Relaxed surfaces of Ca5Al2 (Ibam)

Miller indices refer to the conventional cell with roughly a = 7.9 Å, b = 15.9 Å, c = 7.1 Å. A slab's termination, or an adsorbate's site, needn't be the most stable one. Unless it was free, the lattice is the bulk crystal's, which may come from another functional.

A (121) slab (12 Al and 30 Ca atoms), relaxed in r2SCAN with the first 16 atoms held:
42
Lattice="9.5815 0 0 0.5769 10.6097 0 0 0 28.1008" pbc="T T F"
Ca 3.732 1.326 11.778
Ca 6.882 2.896 11.916
Ca 3.367 5.487 12.668
Ca 9.35 6.012 12.797
Ca 4.931 8.652 12.949
Ca 9.518 0.682 13.1
Al 6.139 0.628 14.014
Al 6.403 5.89 14.047
Al 1.554 3.277 14.054
Al 1.818 8.539 14.087
Ca 8.021 8.484 15
Ca 3.026 0.514 15.152
Ca 8.189 3.154 15.304
Ca 4.59 3.679 15.433
Ca 1.075 6.27 16.184
Ca 4.225 7.84 16.323
Ca 8.681 8.637 8.11
Ca 2.271 0.69 8.392
Ca 7.999 3.782 8.373
Ca 3.036 6.189 8.643
Ca 5.874 0.913 8.858
Al 8.987 0.853 9.692
Al 4.524 3.584 9.685
Al 9.537 6.224 9.733
Al 4.83 8.969 9.694
Ca 6.322 6.223 10.439
Ca 1.181 3.435 10.632
Ca 1.807 8.735 10.826
Ca 7.777 9.373 11.367
Ca 0.757 10.403 16.733
Ca 6.15 0.432 17.275
Ca 6.776 5.731 17.469
Ca 1.635 2.944 17.662
Al 3.127 0.197 18.407
Al 8.002 2.943 18.368
Al 3.433 5.582 18.416
Al 8.551 8.313 18.409
Ca 2.083 8.253 19.243
Ca 4.921 2.978 19.458
Ca 9.54 5.385 19.727
Ca 5.686 8.476 19.709
Ca 8.858 0.529 19.99

A (021) slab (16 Al and 40 Ca atoms), relaxed in r2SCAN:
56
Lattice="7.8725 0 0 0 21.4012 0 0 0 23.9028" pbc="T T F"
Ca 4.592 4.748 7.631
Ca 7.217 15.449 7.631
Ca 0.836 6.151 7.733
Ca 4.052 9.907 7.652
Ca 3.1 16.852 7.733
Ca 7.756 20.607 7.652
Ca 7.726 10.298 8.029
Ca 4.083 20.999 8.029
Al 6.04 7.541 8.182
Al 5.769 18.242 8.182
Al 6.067 2.019 8.29
Al 5.741 12.72 8.29
Ca 1.21 2.398 8.71
Ca 2.727 13.098 8.71
Ca 3.841 7.427 10.259
Ca 0.095 18.127 10.259
Ca 6.701 4.467 10.43
Ca 5.108 15.167 10.43
Al 1.985 10.431 10.501
Al 1.951 21.132 10.501
Ca 3.991 2.381 10.617
Al 1.963 4.946 10.563
Ca 7.818 13.082 10.617
Al 1.973 15.646 10.563
Ca 7.855 7.932 10.756
Ca 3.954 18.633 10.756
Ca 6.695 0.087 11.056
Ca 5.114 10.787 11.056
Ca 1.178 2.279 12.847
Ca 2.758 12.98 12.847
Ca 3.919 5.134 13.147
Ca 0.018 15.835 13.147
Al 5.899 8.121 13.34
Ca 0.055 10.685 13.286
Al 5.91 18.822 13.34
Ca 3.882 21.386 13.286
Al 5.921 2.635 13.402
Al 5.887 13.336 13.402
Ca 2.764 8.6 13.473
Ca 1.172 19.301 13.473
Ca 7.778 5.64 13.644
Ca 4.031 16.341 13.644
Ca 5.146 10.669 15.193
Ca 6.663 21.37 15.193
Al 1.805 0.347 15.613
Al 2.131 11.048 15.613
Al 2.104 5.525 15.721
Al 1.832 16.226 15.721
Ca 3.789 2.768 15.874
Ca 0.147 13.469 15.874
Ca 4.772 6.915 16.17
Ca 7.037 17.616 16.17
Ca 0.116 3.16 16.251
Ca 0.656 8.318 16.272
Ca 3.82 13.861 16.251
Ca 3.281 19.019 16.272

A (101) slab (8 Al and 20 Ca atoms), relaxed in r2SCAN with the first 14 atoms held:
28
Lattice="9.5815 0 0 -3.6901 8.8425 0 0 0 24.0184" pbc="T T F"
Ca 0.042 2.432 10.154
Al 2.449 0.147 10.667
Ca 5.828 1.061 10.687
Al 5.371 4.531 10.707
Ca -1.265 5.787 10.687
Ca 5.227 7.845 10.687
Ca 2.334 5.873 11.221
Ca 3.557 2.969 12.797
Ca 0.664 0.997 13.331
Ca 7.156 3.056 13.331
Al 0.521 4.311 13.311
Ca 0.064 7.781 13.331
Al 3.442 8.696 13.351
Ca 5.85 6.41 13.865
Ca 0.557 0.852 7.26
Ca 3.808 6.097 7.76
Ca 7.188 3.559 7.931
Ca 0.595 7.778 8.137
Al 7.285 0.334 8.171
Al 0.84 4.583 8.166
Ca 3.364 2.759 8.957
Ca 2.527 6.083 15.061
Al -1.394 8.509 15.848
Ca 5.296 1.064 15.882
Al 5.051 4.259 15.852
Ca -1.297 5.283 16.087
Ca 2.083 2.745 16.258
Ca 5.334 7.991 16.758

A (112) slab (16 Al and 40 Ca atoms), relaxed in r2SCAN:
56
Lattice="9.5815 0 0 0.4559 14.6817 0 0 0 26.9226" pbc="T T F"
Ca 7.222 12.363 7.809
Al 5.378 3.993 8.034
Ca 2.416 4.838 7.967
Ca 1.963 10.938 8.074
Ca 5.275 7.104 8.195
Ca 1.197 14.443 8.411
Al 4.214 13.146 8.644
Ca 8.219 4.963 8.858
Ca 3.689 1.528 9.246
Ca 7.128 1.636 9.16
Al 2.465 8.053 9.253
Ca 8.837 8.792 9.327
Al 0.67 2.696 9.854
Ca 4.867 10.362 9.882
Al 9.222 12.058 10.301
Ca 5.025 4.454 11.137
Ca 1.265 5.862 11.125
Ca 6.314 13.272 11.156
Al 7.511 6.766 11.509
Ca 2.689 13.188 11.587
Ca 8.947 0.45 11.821
Ca 4.359 7.717 11.881
Ca 1.447 9.858 12.023
Al 5.813 1.556 12.36
Ca 2.453 2.378 12.553
Ca 8.224 3.803 12.553
Ca 7.445 9.706 12.643
Al 4.469 10.935 13.091
Al 2.911 5.563 13.832
Ca 9.517 6.792 14.28
Ca 8.738 12.695 14.37
Ca 4.928 14.121 14.37
Al 1.112 0.261 14.563
Ca 5.933 6.641 14.9
Ca 3.021 8.781 15.041
Ca 7.559 1.367 15.101
Ca 4.691 3.31 15.336
Al 9.451 9.732 15.414
Ca 1.066 3.227 15.767
Ca 6.115 10.637 15.798
Ca 2.355 12.045 15.786
Al 7.74 4.44 16.622
Ca 2.514 6.137 17.041
Al 6.71 13.802 17.069
Ca 8.125 7.707 17.596
Ca 3.235 0.289 17.677
Al 4.916 8.445 17.669
Ca 9.378 0.181 17.763
Ca 8.743 11.535 18.065
Al 3.166 3.352 18.278
Ca 6.183 2.056 18.512
Ca 2.106 9.394 18.727
Ca 5.418 5.56 18.848
Al 2.002 12.505 18.888
Ca 4.964 11.66 18.956
Ca 0.158 4.135 19.113
